K2HgSiTe4 (P4/nbm)

This crystal was modelled from K2HgSiTe4 (I-42m; itself a constructed crystal) by rearranging the Si and Hg atoms into a pattern of space group P-42m.

How was it computed?
HSE06: hybrid DFT (VASP), gave the structure
r2SCAN: meta-GGA DFT (VASP), relaxed for itself
SevenNet-0: machine-learned potential, relaxed for itself

Computing times, on virtual CPUs of a shared Intel Xeon server
Method | k-points | One run
HSE06 (VASP) | 3×2×2 | 5.6 min on 12 CPUs
r2SCAN (VASP) | 4×3×3 | 5.7 min on 2 CPUs
r2SCAN+rVV10 (VASP) | 4×3×3 | 9.2 min on 2 CPUs
HSE12 (VASP) | 2×2×2 | 4 min on 8 CPUs
SevenNet-0 | n/a | under 1 s on 1 CPU
One run is the wall time to compute the 16-atom cell from scratch, at fixed geometry with those k-points, plus any analysis of its bands, orbitals and charges, which differs between methods. Semilocal runs correct the energies, forces and stresses of HSE06 (VASP) for a coarse k-mesh, and a single run's time leaves them out.

Spin-orbit coupling is left out of the properties listed below, though the crystal holds Hg and Te. The HSE06 k-mesh is coarse, which can put its gap about 0.05 eV off.

What does the calculation predict?
Method | Band gap (eV) | Formation energy (eV/atom) | Volume per atom (Å³) | Bulk modulus (GPa)
HSE06 | 1.44 | −0.616 | 34.15 | n/a
r2SCAN | 0.93 | −0.635 | 33.86 | n/a
SevenNet-0 | n/a | −0.556 | 34.96 | 13

In HSE06 the gap is nearly direct in this ordered cell; the conduction edge is mainly Te p and Hg s. SOGGA typically makes a semiconductor's gap 1.2 eV too narrow. SOGGA in the program VASP disagrees on the band gap, giving 0.56 eV.

What is known of its stability?
At 0 K, PBEsol in the program VASP finds no imaginary vibration at the zone centre. In HSE06 another ordering, of space group I-42m, lies 17 meV/atom lower.

Where are the atoms?
The crystal is tetragonal (P4/nbm). Its primitive cell in POSCAR format:
K2HgSiTe4
1.0
-7.3332 0 0
0 0 8.6323
0 8.6323 0
Si Hg K Te
2 2 4 8
Direct
0.5 0 0
0.5 0.5 0.5
0 0.5 0.5
0 0 0
0 0 0.5
0.5 0.5 0
0 0.5 0
0.5 0 0.5
0.7171 0.1626 0.8374
0.2829 0.6626 0.3374
0.2829 0.1626 0.1626
0.7171 0.6626 0.6626
0.7171 0.8374 0.1626
0.2829 0.3374 0.6626
0.7171 0.3374 0.3374
0.2829 0.8374 0.8374